Relaxed surfaces of Te13Sb6 (P-3m1)

Miller indices refer to the conventional cell with roughly a = 4.2 Å, c = 40.6 Å. A slab's termination, or an adsorbate's site, needn't be the most stable one. Unless it was free, the lattice is the bulk crystal's, which may come from another functional.

A (0001) slab (6 Sb and 13 Te atoms), relaxed in r2SCAN+rVV10 with the first 13 atoms held:
19
Lattice="4.2021 0 0 -2.1011 3.6391 0 0 0 52.2242" pbc="T T F"
Sb 0 0 12.916
Te 0 2.426 14.649
Te 0 0 17.714
Sb 0 2.426 19.513
Te 2.101 1.213 21.315
Te 0 2.426 24.143
Sb 2.101 1.213 25.945
Te 0 0 27.745
Te 2.101 1.213 30.81
Sb 0 0 32.542
Te 0 2.426 34.569
Sb 2.101 1.213 36.58
Te 0 0 38.318
Te 0 0 7.15
Sb 0 2.426 8.878
Te 2.101 1.213 10.889
Te 2.101 1.213 41.457
Te 0 0 43.277
Te 0 2.426 45.084

A (0001) slab (6 Sb and 13 Te atoms), relaxed in r2SCAN+rVV10 with the first 13 atoms held:
19
Lattice="4.2021 0 0 -2.1011 3.6391 0 0 0 52.2831" pbc="T T F"
Te 0 2.426 13.57
Sb 2.101 1.213 15.371
Te 0 0 17.171
Te 2.101 1.213 20.236
Sb 0 0 21.969
Te 0 2.426 23.995
Sb 2.101 1.213 26.006
Te 0 0 27.745
Te 2.101 1.213 30.868
Te 0 0 32.69
Te 0 2.426 34.511
Te 0 0 37.634
Sb 0 2.426 39.373
Te 0 0 7.232
Sb 0 2.426 9.012
Te 2.101 1.213 10.827
Te 2.101 1.213 41.391
Sb 0 0 43.405
Te 0 2.426 45.129
